Relaxed point defects in BiKS2 (R-3m)

Each is one defect in a periodic cell, named by the atoms that it adds and removes. Nearby atoms may have rearranged, and its site needn't be the most stable one. Unless it was free, the lattice is the bulk crystal's, which may come from another functional.

One Bi vacancy (Bi15K16S32, net moment 1 μB), relaxed in r2SCAN:
63
Lattice="8.2548 -4.7659 -7.3974 0 9.5318 -7.3974 16.5095 9.5318 -7.3974" pbc="T T T"
K 20.674 9.549 -18.477
K 18.67 13.042 -18.497
S 12.312 7.15 -16.385
S 16.51 7.157 -16.398
S 20.709 7.15 -16.385
S 14.487 10.683 -16.393
S 18.534 10.683 -16.393
S 16.51 14.132 -16.394
Bi 14.444 8.392 -14.854
Bi 18.576 8.392 -14.854
Bi 16.51 11.885 -14.906
Bi 12.262 4.953 -14.618
Bi 20.758 4.953 -14.618
Bi 14.555 15.432 -14.616
Bi 18.466 15.432 -14.616
S 14.268 5.864 -13.28
S 18.752 5.864 -13.28
S 16.51 9.386 -13.237
S 12.481 9.641 -13.213
S 20.54 9.641 -13.213
S 14.451 13.16 -13.235
S 18.57 13.16 -13.235
S 10.479 6.099 -13.123
S 22.542 6.099 -13.123
S 16.51 16.445 -13.109
K 16.51 6.781 -11.445
K 8.256 7.081 -11.15
K 12.347 0.017 -11.08
K 14.35 3.51 -11.1
K 6.262 3.642 -11.124
K 10.249 3.642 -11.124
K 6.169 10.713 -11.084
K 10.342 10.713 -11.084
K 14.577 10.763 -11.089
K 18.443 10.763 -11.089
K 8.256 -0.019 -11
K 12.468 7.268 -11.049
S 6.207 1.266 -8.952
S 10.304 1.266 -8.952
S 4.174 4.839 -8.995
S 12.337 4.839 -8.995
S 6.248 8.285 -9.007
S 10.263 8.285 -9.007
S 15.51 8.374 -8.97
S 17.511 8.374 -8.97
S 8.256 -2.258 -8.897
S 8.256 4.782 -8.907
Bi 8.256 9.358 -7.551
Bi 6.279 -1.236 -7.381
Bi 10.232 -1.236 -7.381
Bi 4.217 2.397 -7.379
Bi 8.256 2.383 -7.399
Bi 12.294 2.397 -7.379
Bi 6.136 5.976 -7.448
Bi 10.375 5.976 -7.448
S 8.256 -0.006 -5.782
S 6.14 3.558 -5.81
S 10.371 3.558 -5.81
S 4.008 7.161 -5.823
S 8.256 7.205 -5.814
S 12.504 7.161 -5.823
K 8.256 4.747 -3.76
K 4.043 -2.264 -3.652
